Relaxed structures from a DFT study of interstitial H near the interface of amorphous Al2O3 on amorphous InGaZn4O7

They can include metastable forms and reference structures, such as a clean host or a free molecule. Learned potentials proposed many of the starting structures, and made any amorphous part.

A periodic cell (Al52Ga11HIn11O155Zn44, charge +1), relaxed in r2SCAN:
274
Lattice="11 0 0 0 11 0 0 0 25.5228" pbc="T T T"
Al 3.605 1.347 0.059
Zn 3.512 4.367 0.08
Zn 0.541 1.32 0.22
O 5.512 3.914 0.163
O 8.569 7.741 0.204
Al 10.692 4.572 0.355
Zn 2.234 6.982 0.396
Zn 5.074 8.699 0.377
Ga 6.629 0.493 0.517
Zn 10.535 7.921 0.47
O 6.961 9.708 0.581
In 7.704 5.774 0.841
O 3.201 8.847 0.787
O 5.996 7.12 1.298
O 2.984 5.603 1.445
Zn 8.626 2.248 1.47
O 3.957 1.878 1.706
O 10.431 1.544 1.853
O 6.864 1.351 2.125
O 7.793 3.944 2.11
O 10.844 4.474 2.144
O 0.868 7.604 2.103
In 7.748 8.458 2.127
In 5.699 3.186 2.295
Zn 4.476 6.515 2.378
Zn 1.348 5.701 2.606
O 8.628 6.582 2.632
Zn 2.375 8.903 2.651
Zn 10.756 10.879 2.827
O 9.549 9.355 2.937
O 1.692 10.681 3.012
Ga 3.054 0.954 3.067
Zn 0.346 2.771 3.179
O 4.893 4.883 3.323
Zn 10.514 7.711 3.592
O 3.814 7.901 3.612
O 6.947 9.578 3.643
In 8.969 4.791 3.712
O 2.175 2.442 3.803
O 4.41 10.984 3.826
Zn 6.308 0.623 3.872
O 5.499 2.518 4.389
O 1.975 5.463 4.452
Zn 5.271 8.947 4.464
Ga 8.651 10.017 4.594
O 10.232 3.344 4.732
In 3.442 3.84 4.689
O 10.286 0.153 4.798
Zn 5.749 5.754 4.849
O 0.943 8.368 4.878
O 9.994 6.274 5.032
Zn 2.628 7.301 5.089
O 7.576 5.022 5.311
Zn 0.984 10.303 5.328
O 7.673 0.431 5.35
O 6.359 7.392 5.574
Zn 4.308 0.525 5.708
O 8.957 8.608 5.733
In 0.417 4.816 5.771
Zn 9.455 1.571 5.925
Ga 8.13 6.87 5.926
O 4.667 4.665 6.106
O 2.46 0.249 6.186
In 6.463 3.237 6.198
O 5.081 9.766 6.212
In 10.75 7.924 6.646
O 1.886 3.584 6.662
O 3.289 7.736 6.839
Zn 6.662 10.808 6.924
O 5.413 1.462 7.038
Zn 1.565 1.66 7.044
O 8.217 2.459 7.143
Zn 5.391 8.171 7.271
O 0.614 6.153 7.445
O 0.773 9.532 7.417
Zn 2.856 9.604 7.412
O 10.74 1.5 7.582
O 8.799 6.93 7.726
Zn 4.705 5.118 7.993
O 6.268 4.034 8.22
Zn 2.388 6.794 8.23
O 6.782 9.597 8.419
Zn 9.733 2.876 8.54
Ga 2.008 3.845 8.531
O 5.622 6.756 8.54
Zn 4.264 1.192 8.582
Zn 0.073 10.86 8.636
Zn 7.023 2.348 8.796
O 2.594 2.127 8.895
Zn 7.313 5.623 8.875
O 3.877 10.305 8.921
Zn 10.269 5.724 8.957
O 3.143 5.135 9.141
In 8.378 8.515 9.197
O 8.814 4.478 9.329
O 0.421 4.008 9.412
O 9.548 10.16 9.685
O 2.349 7.759 9.835
O 5.717 1.392 9.934
O 8.591 2.051 10.066
Zn 5.713 10.226 10.066
O 10.428 7.172 10.236
O 1.187 10.983 10.248
O 7.54 7.065 10.428
Zn 5.535 7.281 10.4
In 2.862 9.62 10.69
Ga 8.582 0.382 10.816
In 2.158 1.71 10.983
Ga 1.075 7.284 11.041
Ga 8.44 3.686 11.1
Zn 3.473 5.119 11.229
O 4.778 8.845 11.243
O 6.616 3.917 11.324
O 7.215 10.326 11.312
Ga 5.426 2.484 11.378
Zn 0.426 4.406 11.375
Zn 10.811 10.012 11.412
O 3.723 3.198 11.525
Zn 8.988 6.949 11.745
O 3.498 0.325 11.809
O 9.621 4.948 11.826
O 4.945 6.145 11.943
O 1.704 5.79 12.029
O 1.202 8.824 12.039
O 9.783 0.432 12.194
O 0.732 2.671 12.161
O 9.408 8.65 12.642
Zn 6.477 5.308 12.757
O 8.453 2.65 12.865
Zn 4.739 7.847 12.977
Zn 7.752 9.584 13.011
O 5.646 1.628 13.111
Ga 10.184 1.998 13.133
Al 4.131 0.543 13.41
O 8.005 6.233 13.598
Zn 0.017 8.588 13.682
Zn 9.668 5.282 13.782
O 3.009 7.539 13.863
Zn 4.302 3.282 14.018
Al 1.997 6.084 14.006
Ga 7.11 2.431 14.096
Zn 1.575 2.687 14.14
O 6.347 8.322 14.092
O 2.712 4.439 14.21
O 0.212 6.669 14.212
O 3.204 1.673 14.287
O 6.178 4.079 14.316
O 4.23 9.987 14.319
O 0.207 1.249 14.414
O 10.508 3.721 14.382
O 7.21 10.645 14.583
O 1.236 9.623 14.833
Al 2.86 8.926 14.927
Al 7.579 7.313 14.956
Al 5.792 9.761 15.228
Al 0.362 10.996 15.549
O 7.789 1.898 15.748
O 9.055 7.816 15.83
Al 8.126 0.19 15.956
Al 5.883 4.778 16.037
O 4.344 5.71 15.983
O 1.816 6.029 15.977
Al 0.166 6.716 16.04
O 9.706 10.42 15.95
O 4.575 3.261 16.134
Al 10.736 3.77 16.101
Al 2.956 4.447 16.118
O 1.478 3.265 16.244
O 6.84 6.369 16.23
O 5.312 0.169 16.534
O 10.087 5.415 16.579
O 3.184 8.421 16.579
O 6.376 8.909 16.677
O 7.369 4.149 16.981
Al 9.72 8.965 16.963
O 0.891 0.528 17.062
Al 4.813 1.793 17.076
O 0.321 8.194 17.065
O 9.835 2.853 17.237
Al 3.488 6.514 17.37
Al 1.593 2.002 17.507
Al 7.937 2.525 17.517
Al 8.51 5.387 17.513
O 7.724 0.036 17.709
Al 6.412 7.47 17.776
Al 1.911 8.659 17.808
O 3.264 1.543 17.921
O 3.056 4.744 17.904
Al 6.065 10.261 17.946
O 6.135 2.328 18.197
O 5.005 6.575 18.409
O 7.764 6.613 18.576
O 2.409 7.208 18.618
O 9.445 9.419 18.668
O 2.192 10.033 18.837
O 1.073 2.943 18.911
O 5.964 8.839 19.046
O 8.761 1.907 19.101
Al 10.171 3.077 19.087
O 9.146 4.578 19.079
Al 8.917 0.142 19.227
Al 3.292 0.353 19.233
O 5.05 0.121 19.319
Al 2.478 4.181 19.435
Al 5.71 3.111 19.701
Al 5.168 5.956 20.048
O 3.908 3.124 20.075
O 6.425 4.707 20.056
O 1.131 5.29 20.067
Al 8.159 5.611 20.143
Al 9.964 8.481 20.06
O 0.693 8.399 20.155
O 10.646 0.242 20.266
Al 2.002 6.965 20.322
Al 1.156 10.132 20.413
O 9.327 6.957 20.492
Al 4.984 8.697 20.509
O 3.562 5.606 20.643
O 7.732 10.819 20.553
O 2.416 0.427 20.784
Al 6.078 0.36 20.834
O 10.513 3.03 20.939
O 3.272 8.368 20.971
O 5.862 2.079 21.132
O 5.824 7.214 21.143
Al 0.575 4.345 21.412
O 9.467 9.163 21.648
Al 10.727 1.426 21.66
O 5.29 9.991 21.655
Al 4.194 2.642 21.816
O 2.196 3.744 22.046
O 8.322 5.528 22.068
O 1.815 6.647 22.142
Al 9.017 7.274 22.207
Al 8.384 10.496 22.218
O 0.928 10.054 22.362
O 9.226 1.127 22.537
Al 3.27 5.348 22.496
Al 2.325 0.317 22.575
Al 2.928 8.094 22.74
O 3.937 1.155 22.762
O 4.701 4.081 22.8
O 1.048 1.614 22.933
O 6.82 0.339 23.003
O 10.796 4.795 22.961
Al 5.909 7.353 22.966
O 7.617 7.856 23.062
O 4.191 6.863 23.15
Al 8.995 4.547 23.329
O 10.422 7.483 23.289
O 7.548 3.377 23.425
Al 10.593 9.302 23.379
Al 5.048 10.601 23.37
O 3.236 9.857 23.489
Al 7.899 1.645 23.575
Al 0.818 6.359 23.671
Al 1.636 3.254 23.772
O 8.928 9.93 23.892
Al 6.006 4.12 23.984
O 2.275 5.09 24.086
O 5.74 8.893 24.069
O 6.338 5.913 24.242
O 1.925 7.867 24.24
Al 7.689 8.862 24.571
O 3.02 2.733 24.758
H 5.67 6.13 24.918
Al 2.106 9.576 25.018
O 5.035 0.417 25.087
O 0.388 3.152 25.11
O 9.068 4.744 25.119
O 0.279 9.547 25.089
O 8.014 1.464 25.299
O 0.336 6.144 25.438
O 2.163 0.323 25.514

A periodic cell (Al52Ga11HIn11O155Zn44, charge +1), relaxed in r2SCAN:
274
Lattice="11 0 0 0 11 0 0 0 25.5228" pbc="T T T"
Al 3.604 1.326 0.054
Zn 3.539 4.351 0.075
H 5.356 6.576 0.145
Zn 0.547 1.326 0.207
O 5.53 3.903 0.19
O 8.554 7.718 0.225
Zn 4.987 8.912 0.319
Al 10.673 4.575 0.35
Zn 2.254 6.951 0.37
Zn 10.539 7.908 0.425
Ga 6.637 0.461 0.525
O 6.923 9.654 0.62
In 7.547 5.7 0.67
O 3.142 8.861 0.794
O 5.591 7.017 0.987
O 2.905 5.544 1.448
Zn 8.637 2.21 1.463
O 3.961 1.858 1.702
O 10.452 1.541 1.857
O 6.865 1.306 2.132
O 7.801 3.864 2.073
O 0.863 7.614 2.127
In 7.868 8.485 2.129
O 10.768 4.512 2.152
In 5.715 3.162 2.292
Zn 4.327 6.474 2.426
Zn 1.294 5.703 2.604
O 8.001 6.474 2.602
Zn 2.391 8.92 2.649
Zn 10.782 10.902 2.841
O 9.616 9.333 2.974
Ga 3.066 0.968 3.081
O 1.706 10.684 3.064
Zn 0.327 2.796 3.184
O 4.904 4.88 3.314
In 8.903 4.819 3.631
O 3.834 7.918 3.622
O 6.997 9.576 3.638
Zn 10.664 7.799 3.692
O 2.172 2.466 3.792
O 4.423 10.984 3.829
Zn 6.319 0.619 3.882
O 5.503 2.52 4.395
O 1.977 5.497 4.443
Zn 5.323 8.943 4.474
Ga 8.671 10.036 4.622
O 10.209 3.372 4.724
In 3.44 3.862 4.692
O 10.297 0.172 4.805
Zn 5.804 5.761 4.808
O 9.964 6.304 4.869
O 1.002 8.402 4.986
Zn 2.668 7.307 5.121
O 7.606 5.021 5.332
Zn 1.015 10.353 5.345
O 7.682 0.442 5.362
O 6.386 7.401 5.578
Zn 4.335 0.539 5.708
In 0.388 4.856 5.729
O 8.998 8.626 5.745
Zn 9.466 1.617 5.916
Ga 8.162 6.881 5.909
O 4.683 4.699 6.085
O 2.49 0.287 6.199
In 6.469 3.255 6.201
O 5.105 9.777 6.212
O 1.872 3.624 6.645
In 10.758 7.998 6.74
O 3.322 7.756 6.864
Zn 6.675 10.827 6.944
O 5.428 1.475 7.049
Zn 1.574 1.697 7.036
O 8.219 2.47 7.15
Zn 5.423 8.183 7.279
O 0.604 6.177 7.406
Zn 2.882 9.628 7.423
O 0.805 9.596 7.46
O 10.75 1.535 7.578
O 8.845 6.955 7.714
Zn 4.704 5.14 7.974
O 6.255 4.038 8.225
Zn 2.393 6.804 8.228
O 6.791 9.595 8.423
Zn 9.73 2.898 8.538
Ga 2.002 3.87 8.518
O 5.637 6.761 8.548
Zn 4.268 1.22 8.591
Zn 0.083 10.921 8.665
Zn 7.025 2.357 8.8
O 2.593 2.154 8.891
Zn 7.298 5.619 8.898
Zn 10.262 5.739 8.95
O 3.89 10.331 8.935
O 3.144 5.153 9.13
In 8.386 8.527 9.225
O 8.808 4.492 9.333
O 0.419 4.044 9.403
O 9.559 10.18 9.687
O 2.334 7.783 9.823
O 5.726 1.401 9.943
O 8.597 2.063 10.072
Zn 5.713 10.237 10.073
O 10.427 7.189 10.227
O 1.193 0.01 10.273
O 7.546 7.068 10.436
Zn 5.54 7.29 10.407
In 2.863 9.634 10.695
Ga 8.584 0.393 10.821
In 2.177 1.73 10.993
Ga 1.074 7.296 11.04
Ga 8.446 3.695 11.11
Zn 3.477 5.131 11.23
O 4.776 8.85 11.246
O 6.622 3.93 11.328
O 7.231 10.31 11.302
Ga 5.436 2.494 11.387
Zn 0.433 4.418 11.373
Zn 10.816 10.03 11.43
O 3.733 3.211 11.517
O 3.518 0.336 11.807
O 9.629 4.96 11.83
Zn 8.993 6.952 11.757
O 4.95 6.153 11.947
O 1.71 5.803 12.024
O 1.207 8.834 12.041
O 9.775 0.442 12.206
O 0.736 2.684 12.157
O 9.419 8.657 12.642
Zn 6.481 5.316 12.767
O 8.46 2.665 12.872
Zn 4.742 7.855 12.984
Zn 7.76 9.587 13.017
O 5.66 1.631 13.113
Ga 10.192 2.01 13.14
Al 4.144 0.544 13.412
O 8.014 6.238 13.605
Zn 0.025 8.591 13.69
Zn 9.676 5.285 13.792
O 3.015 7.542 13.871
Zn 4.313 3.285 14.037
Al 2.006 6.087 14.017
Ga 7.12 2.437 14.106
Zn 1.585 2.692 14.145
O 6.352 8.324 14.095
O 2.72 4.442 14.213
O 0.22 6.673 14.218
O 3.213 1.678 14.28
O 6.184 4.083 14.322
O 4.236 9.989 14.32
O 0.223 1.248 14.408
O 10.518 3.721 14.386
O 7.218 10.64 14.591
O 1.244 9.626 14.836
Al 2.867 8.928 14.937
Al 7.58 7.316 14.966
Al 5.795 9.762 15.237
Al 0.371 0.001 15.551
O 7.801 1.895 15.752
O 9.053 7.824 15.839
Al 8.133 0.187 15.964
Al 5.891 4.779 16.047
O 4.347 5.706 16.001
O 1.822 6.022 15.982
Al 0.178 6.716 16.048
O 9.717 10.423 15.952
O 4.584 3.257 16.141
Al 10.748 3.77 16.106
Al 2.961 4.446 16.132
O 1.488 3.263 16.249
O 6.835 6.37 16.232
O 5.325 0.166 16.532
O 10.095 5.416 16.575
O 3.19 8.423 16.588
O 6.362 8.899 16.688
O 7.384 4.15 16.976
Al 9.73 8.969 16.97
O 0.903 0.531 17.062
Al 4.825 1.787 17.084
O 0.33 8.194 17.069
O 9.847 2.853 17.24
Al 3.5 6.504 17.395
Al 1.605 2.002 17.518
Al 7.951 2.529 17.519
Al 8.526 5.381 17.517
O 7.731 0.019 17.714
Al 6.416 7.462 17.791
Al 1.921 8.658 17.82
O 3.274 1.54 17.926
O 3.061 4.735 17.92
Al 6.07 10.247 17.953
O 6.151 2.329 18.195
O 5.013 6.566 18.432
O 7.772 6.603 18.572
O 2.412 7.204 18.628
O 9.468 9.427 18.674
O 2.2 10.034 18.846
O 1.083 2.938 18.922
O 8.77 1.902 19.099
Al 10.184 3.071 19.096
O 9.164 4.576 19.077
O 5.982 8.829 19.071
Al 8.929 0.14 19.233
Al 3.307 0.35 19.239
O 5.067 0.13 19.297
Al 2.494 4.18 19.463
Al 5.722 3.097 19.705
O 3.922 3.103 20.093
O 6.44 4.688 20.052
O 1.131 5.286 20.077
Al 8.175 5.611 20.138
Al 5.181 5.931 20.07
Al 9.984 8.499 20.073
O 0.712 8.403 20.173
O 10.661 0.243 20.273
Al 2.013 6.958 20.335
Al 1.171 10.138 20.424
O 9.326 6.981 20.477
O 3.565 5.58 20.645
Al 5.026 8.647 20.552
O 7.746 10.809 20.559
Al 6.087 0.346 20.806
O 2.439 0.422 20.797
O 10.515 3.021 20.948
O 3.301 8.335 20.985
O 5.882 2.059 21.134
O 5.843 7.162 21.186
Al 0.571 4.341 21.422
O 5.292 9.998 21.636
Al 10.729 1.419 21.675
O 9.493 9.177 21.666
Al 4.232 2.623 21.834
O 8.365 5.507 22.023
O 2.189 3.745 22.056
O 1.826 6.633 22.151
Al 9.025 7.256 22.199
Al 8.374 10.482 22.235
O 0.933 10.066 22.376
Al 3.277 5.326 22.509
Al 2.335 0.315 22.588
O 9.229 1.109 22.551
O 3.954 1.141 22.787
O 4.704 4.067 22.813
Al 2.96 8.064 22.753
O 1.053 1.614 22.949
O 6.818 0.325 23.02
O 10.796 4.788 22.974
O 7.635 7.856 23.047
Al 5.955 7.212 23.058
O 4.198 6.823 23.178
Al 8.969 4.539 23.324
O 10.426 7.476 23.29
Al 5.063 10.58 23.349
O 7.545 3.356 23.425
Al 10.578 9.301 23.361
O 3.247 9.836 23.493
Al 7.894 1.637 23.578
Al 0.815 6.344 23.666
Al 1.641 3.255 23.781
O 8.913 9.915 23.913
Al 6.022 4.188 23.993
O 2.276 5.081 24.104
O 5.759 8.879 24.057
O 6.468 5.867 24.236
O 1.925 7.858 24.241
Al 7.672 8.833 24.562
O 3.029 2.718 24.759
Al 2.075 9.569 24.999
O 5.022 0.34 25.12
O 0.407 3.159 25.137
O 9.075 4.722 25.107
O 0.259 9.54 25.08
O 8.019 1.419 25.303
O 0.335 6.146 25.445
O 2.154 0.314 25.5

A periodic cell (Al52Ga11HIn11O155Zn44, charge -1), relaxed in r2SCAN:
274
Lattice="11 0 0 0 11 0 0 0 25.5228" pbc="T T T"
Zn 0.532 1.308 0.15
H 4.524 6.701 0.115
O 5.548 3.797 0.207
O 8.616 7.719 0.176
Al 10.668 4.559 0.336
Zn 5.017 8.377 0.354
Ga 6.665 0.461 0.499
Zn 3.571 4.009 0.474
Zn 10.623 7.85 0.492
O 7.095 9.72 0.566
In 7.607 5.836 0.684
O 3.283 9.101 0.827
Zn 8.631 2.319 1.372
O 2.878 5.424 1.499
O 3.886 1.905 1.614
O 6.159 7.166 1.625
O 10.435 1.565 1.795
O 6.897 1.343 2.1
O 7.805 3.998 2.071
O 10.8 4.452 2.133
In 7.791 8.476 2.138
O 0.793 7.672 2.16
In 5.801 3.187 2.311
Zn 4.406 6.479 2.284
Zn 1.261 5.8 2.454
Zn 2.363 8.856 2.511
O 8.813 6.647 2.635
Zn 10.696 10.919 2.768
Ga 3.046 0.964 2.997
O 9.531 9.411 3.002
O 1.665 10.686 3.009
Zn 0.34 2.8 3.15
O 4.876 4.869 3.289
In 8.98 4.832 3.648
Zn 10.45 7.696 3.578
O 3.793 7.877 3.581
O 6.956 9.612 3.675
O 4.391 0.028 3.802
O 2.17 2.436 3.788
Zn 6.331 0.61 3.85
O 5.589 2.502 4.352
O 1.894 5.497 4.413
Zn 5.264 8.928 4.39
In 3.381 3.921 4.601
Ga 8.662 10.04 4.636
O 10.22 3.375 4.718
O 10.309 0.204 4.794
Zn 5.758 5.757 4.781
O 0.918 8.415 4.902
Zn 2.592 7.318 5.038
Zn 1.087 10.363 5.038
O 9.942 6.329 5.128
O 7.567 5.011 5.26
O 7.693 0.462 5.384
O 6.363 7.376 5.562
Zn 4.271 0.503 5.685
In 0.382 4.848 5.763
Zn 9.446 1.599 5.915
Ga 8.139 6.867 5.923
O 8.917 8.676 5.86
O 4.64 4.661 6.048
O 2.412 0.204 6.186
In 6.459 3.245 6.157
O 5.072 9.749 6.161
In 10.767 7.982 6.632
O 1.825 3.575 6.654
O 3.258 7.715 6.818
Zn 6.632 10.799 6.893
O 5.378 1.462 7.007
Zn 1.516 1.646 6.998
O 8.215 2.499 7.148
Zn 5.329 8.142 7.205
Zn 2.789 9.582 7.412
O 0.583 6.169 7.459
O 10.714 1.477 7.608
O 0.807 9.383 7.683
O 8.71 6.88 7.758
Zn 4.671 5.136 7.927
O 6.239 4.052 8.186
Zn 2.34 6.816 8.236
O 6.745 9.646 8.433
Zn 4.237 1.184 8.549
Zn 9.715 2.877 8.544
Ga 1.977 3.832 8.511
O 5.583 6.769 8.523
Zn 0.051 10.847 8.651
Zn 6.998 2.365 8.769
Zn 7.292 5.634 8.831
O 2.566 2.115 8.885
Zn 10.24 5.733 8.938
O 3.846 10.3 8.908
O 3.124 5.116 9.11
In 8.329 8.519 9.13
O 8.786 4.483 9.345
O 0.398 4 9.414
O 9.502 10.144 9.702
O 5.688 1.413 9.91
O 2.43 7.679 9.907
O 8.56 2.051 10.069
Zn 5.69 10.245 10.069
O 10.445 7.137 10.262
O 1.161 10.982 10.278
O 7.517 7.097 10.422
Zn 5.505 7.293 10.378
In 2.839 9.614 10.672
Ga 8.55 0.383 10.82
In 2.148 1.71 10.973
Ga 8.419 3.691 11.095
Ga 1.087 7.258 11.058
Zn 3.464 5.128 11.183
O 4.765 8.857 11.245
O 6.598 3.912 11.338
Ga 5.405 2.483 11.368
Zn 0.402 4.407 11.367
Zn 10.774 9.983 11.401
O 7.154 10.394 11.362
O 3.706 3.203 11.518
Zn 8.976 6.955 11.719
O 3.497 0.323 11.795
O 9.6 4.945 11.839
O 4.931 6.148 11.932
O 1.185 8.814 12.035
O 1.699 5.763 12.053
O 9.766 0.425 12.188
O 0.718 2.67 12.155
O 9.387 8.65 12.646
Zn 6.462 5.315 12.756
O 8.449 2.654 12.875
Zn 4.725 7.852 12.966
Zn 7.726 9.581 13.012
O 5.629 1.635 13.113
Ga 10.176 1.989 13.118
Al 4.119 0.536 13.4
O 7.991 6.236 13.603
Zn 0.003 8.584 13.68
Zn 9.657 5.29 13.788
O 3.003 7.531 13.87
Zn 4.297 3.268 14.022
Al 1.999 6.068 14.011
Ga 7.102 2.43 14.099
Zn 1.563 2.694 14.134
O 6.326 8.324 14.096
O 2.716 4.426 14.224
O 0.216 6.674 14.225
O 3.182 1.663 14.27
O 6.172 4.079 14.318
O 4.218 9.989 14.322
O 0.189 1.258 14.414
O 10.526 3.742 14.386
O 7.195 10.638 14.597
O 1.23 9.63 14.815
Al 2.849 8.924 14.93
Al 7.557 7.315 14.962
Al 5.774 9.761 15.249
Al 0.36 0 15.541
O 7.788 1.892 15.749
O 9.027 7.828 15.833
O 9.705 10.422 15.939
Al 8.119 0.184 15.963
Al 5.884 4.774 16.04
O 4.334 5.686 16.004
O 1.818 6.003 15.985
O 4.575 3.237 16.133
Al 10.751 3.772 16.106
Al 2.957 4.421 16.138
Al 0.187 6.709 16.052
O 6.806 6.373 16.223
O 1.484 3.246 16.253
O 5.31 0.156 16.551
O 10.096 5.42 16.585
O 3.173 8.425 16.578
O 6.354 8.9 16.692
O 0.902 0.523 17.05
O 7.383 4.152 16.963
Al 9.721 8.966 16.955
Al 4.819 1.78 17.092
O 0.325 8.198 17.052
O 9.838 2.86 17.233
Al 3.488 6.479 17.399
Al 1.608 1.987 17.528
Al 7.947 2.529 17.515
Al 8.528 5.373 17.527
O 7.726 0.018 17.71
Al 6.403 7.458 17.788
Al 1.916 8.663 17.826
O 3.277 1.529 17.942
O 3.056 4.708 17.93
Al 6.07 10.249 17.979
O 6.149 2.328 18.188
O 5.004 6.555 18.426
O 7.765 6.601 18.562
O 2.394 7.19 18.606
O 9.468 9.428 18.654
O 2.213 10.044 18.838
O 1.077 2.927 18.92
O 8.77 1.9 19.087
Al 10.182 3.073 19.095
O 9.148 4.571 19.076
O 5.976 8.816 19.069
Al 8.932 0.138 19.234
O 5.087 0.128 19.341
Al 3.326 0.346 19.27
Al 2.493 4.174 19.495
Al 5.726 3.073 19.712
O 6.436 4.671 20.031
Al 9.989 8.491 20.046
O 3.929 3.074 20.115
O 1.107 5.293 20.056
Al 8.166 5.617 20.145
Al 5.177 5.913 20.066
O 0.716 8.414 20.121
O 10.67 0.256 20.261
Al 1.994 6.96 20.318
Al 1.174 10.142 20.429
O 9.35 6.967 20.453
O 7.754 10.793 20.545
O 3.548 5.555 20.608
Al 5.035 8.619 20.559
O 2.445 0.404 20.811
Al 6.108 0.319 20.894
O 10.504 3.041 20.93
O 3.299 8.322 20.94
O 5.914 2.052 21.144
O 5.863 7.133 21.168
Al 0.525 4.386 21.426
O 9.503 9.167 21.62
Al 10.734 1.445 21.661
O 5.304 9.941 21.667
Al 4.282 2.598 21.857
O 2.143 3.781 22.031
O 8.342 5.541 22.009
O 1.799 6.659 22.128
Al 9.034 7.289 22.179
Al 8.415 10.471 22.219
O 0.949 10.037 22.366
O 9.223 1.128 22.51
Al 3.265 5.312 22.47
Al 2.338 0.299 22.618
Al 2.943 8.07 22.716
O 3.96 1.124 22.782
O 4.698 4.069 22.804
O 1.057 1.62 22.915
O 6.837 0.297 22.964
O 10.735 4.818 22.962
O 7.64 7.91 23.015
O 4.197 6.813 23.081
Al 5.98 7.193 23.082
Al 8.902 4.576 23.342
O 10.439 7.493 23.266
O 7.506 3.365 23.385
Al 10.624 9.295 23.404
Al 5.08 10.489 23.405
Al 7.878 1.652 23.533
O 3.269 9.801 23.464
Al 0.792 6.356 23.694
Al 1.656 3.276 23.769
O 8.976 9.934 23.882
Al 5.992 4.196 24.037
O 2.255 5.108 24.052
O 5.766 8.823 24.119
O 6.532 5.851 24.215
O 1.991 7.817 24.274
Al 7.735 8.856 24.576
O 3.057 2.732 24.708
Al 2.142 9.511 25.044
O 5.082 0.399 25.056
O 0.42 3.155 25.102
O 9.043 4.672 25.13
O 0.315 9.503 25.095
O 2.139 0.331 25.326
O 8.026 1.461 25.254
Zn 2.972 6.513 25.321
O 0.323 6.105 25.434
Al 3.618 1.285 25.473
